Relaxed structures from a DFT study of these cases:
- solid Ti(C5Me5)(C7H15N2)(Me)2 (C7H15N2 has SMILES CCN=C[N-]C(C)(C)C); molecular crystal, 4 formula units per primitive cell, hypothetical packing copied from the Zr analogue, an ordered model of a disordered crystal
- gaseous Ti(C5Me5)(C7H15N2)(Me)2 (C7H15N2 has SMILES CCN=C[N-]C(C)(C)C); 4 formula units per primitive cell, hypothetical packing copied from the Zr analogue, an ordered model of a disordered crystal

They can include metastable forms, forms that only their symmetry keeps from distorting, and reference structures, such as a clean host or a free molecule. Many lattices were held, and may come from another functional.

The crystal (TiC19H36N2), relaxed in rev-vdW-DF2 with the lattice free:
{"group": "P2_1/c", "cell": {"a": 9.79, "b": 11.595, "c": 17.06, "beta": 101.74}, "sites": [["C", "4e", 0.0432, 0.6812, 0.9916], ["C", "4e", 0.0528, 0.0555, 0.8061], ["C", "4e", 0.0557, 0.1016, 0.636], ["C", "4e", 0.0978, 0.6966, 0.5102], ["C", "4e", 0.0989, 0.6179, 0.2256], ["C", "4e", 0.1535, 0.0011, 0.7578], ["C", "4e", 0.2427, 0.0694, 0.0806], ["C", "4e", 0.2611, 0.128, 0.4801], ["C", "4e", 0.2849, 0.1682, 0.2563], ["C", "4e", 0.2957, 0.5144, 0.3134], ["C", "4e", 0.3429, 0.6504, 0.8811], ["C", "4e", 0.3467, 0.1593, 0.1158], ["C", "4e", 0.3696, 0.202, 0.196], ["C", "4e", 0.3927, 0.5227, 0.1134], ["C", "4e", 0.4407, 0.6638, 0.7178], ["C", "4e", 0.4474, 0.2105, 0.0768], ["C", "4e", 0.4688, 0.7137, 0.8674], ["C", "4e", 0.4751, 0.1773, 0.9969], ["C", "4e", 0.4854, 0.2206, 0.7066], ["H", "4e", 0.0053, 0.1127, 0.3137], ["H", "4e", 0.0087, 0.6461, 0.0445], ["H", "4e", 0.0171, 0.6397, 0.5253], ["H", "4e", 0.0449, 0.0005, 0.8577], ["H", "4e", 0.0459, 0.5586, 0.8652], ["H", "4e", 0.0531, 0.5661, 0.7305], ["H", "4e", 0.0907, 0.6763, 0.2755], ["H", "4e", 0.0911, 0.1412, 0.8286], ["H", "4e", 0.13, 0.6253, 0.9819], ["H", "4e", 0.1341, 0.6588, 0.4587], ["H", "4e", 0.1488, 0.0729, 0.1066], ["H", "4e", 0.1712, 0.6568, 0.1913], ["H", "4e", 0.1729, 0.184, 0.2335], ["H", "4e", 0.1867, 0.698, 0.5616], ["H", "4e", 0.189, 0.0543, 0.4643], ["H", "4e", 0.2098, 0.079, 0.0152], ["H", "4e", 0.2107, 0.2056, 0.4495], ["H", "4e", 0.2492, 0.706, 0.8662], ["H", "4e", 0.2854, 0.568, 0.3653], ["H", "4e", 0.2881, 0.5177, 0.592], ["H", "4e", 0.2974, 0.0755, 0.2708], ["H", "4e", 0.3062, 0.5847, 0.0941], ["H", "4e", 0.3159, 0.216, 0.3127], ["H", "4e", 0.3223, 0.5723, 0.844], ["H", "4e", 0.3296, 0.6894, 0.7051], ["H", "4e", 0.3388, 0.0697, 0.8357], ["H", "4e", 0.3537, 0.6237, 0.944], ["H", "4e", 0.3568, 0.1101, 0.4577], ["H", "4e", 0.3703, 0.5573, 0.2828], ["H", "4e", 0.3791, 0.1512, 0.9551], ["H", "4e", 0.4436, 0.5689, 0.7214], ["H", "4e", 0.4482, 0.5477, 0.174], ["H", "4e", 0.4522, 0.6032, 0.497], ["H", "4e", 0.4658, 0.5296, 0.0723], ["H", "4e", 0.4771, 0.7483, 0.531], ["H", "4e", 0.4846, 0.69, 0.6662], ["N", "4e", 0.0704, 0.1744, 0.5782], ["N", "4e", 0.1682, 0.0804, 0.6919], ["Ti", "4e", 0.294, 0.1418, 0.6076]]}

A free molecule (19 C, 36 H, 2 N and 1 Ti atoms), relaxed in rev-vdW-DF2:
58
pbc="F F F"
H -0.544 -4.282 -2.944
H 0.574 -3.604 -1.734
H 0.394 -2.808 -3.319
H -0.958 2.776 -2.831
H -2.536 3.574 -2.573
H -2.476 1.89 -3.138
H -1.303 2.955 0.903
H -1.955 4.177 -0.218
H -0.337 3.486 -0.502
H -3.927 1.139 -1.132
H -4.024 2.841 -0.621
H -3.441 1.6 0.522
H 1.761 2.905 -0.452
H 1.315 1.809 -1.78
H 3.019 1.986 -1.301
H 0.791 1.996 3.134
H 1.003 2.962 1.66
H 2.415 2.52 2.643
H 1.85 -0.649 -2.404
H 2.488 -2.14 -1.681
H 3.539 -0.717 -1.848
H 1.189 -1.764 3.613
H 1.077 -0.041 4.036
H 2.666 -0.824 3.906
H 3.484 -2.866 1.306
H 2.179 -3.343 0.201
H 1.866 -3.228 1.943
H -2.017 -2.276 -2.759
H -1.816 -3.078 -1.189
H -2.38 0.007 1.841
H -1.322 1.395 2.234
H -1.094 -0.17 3.065
H -0.487 -2.536 2.245
H -0.27 -3.208 0.601
H -1.807 -2.409 1.048
H -2.392 -0.154 -2.277
N -0.807 -1.241 -1.396
N -1.174 0.924 -0.881
C -0.147 -3.344 -2.525
C -1.989 2.623 -2.476
C -1.353 3.257 -0.152
C -3.431 1.917 -0.531
C 1.985 1.935 -0.915
C 1.443 2.156 2.263
C 2.51 -1.044 -1.615
C 1.655 -0.778 3.462
C 2.403 -2.76 1.106
C -1.28 -2.494 -1.96
C -1.986 2.157 -1.008
C -1.346 0.302 2.101
C -0.709 -2.378 1.177
C -1.523 -0.144 -1.587
C 1.856 0.81 0.065
C 1.63 0.9 1.47
C 2.105 -0.559 -0.258
C 1.736 -0.415 2.013
C 2.043 -1.317 0.949
Ti -0.143 -0.429 0.499
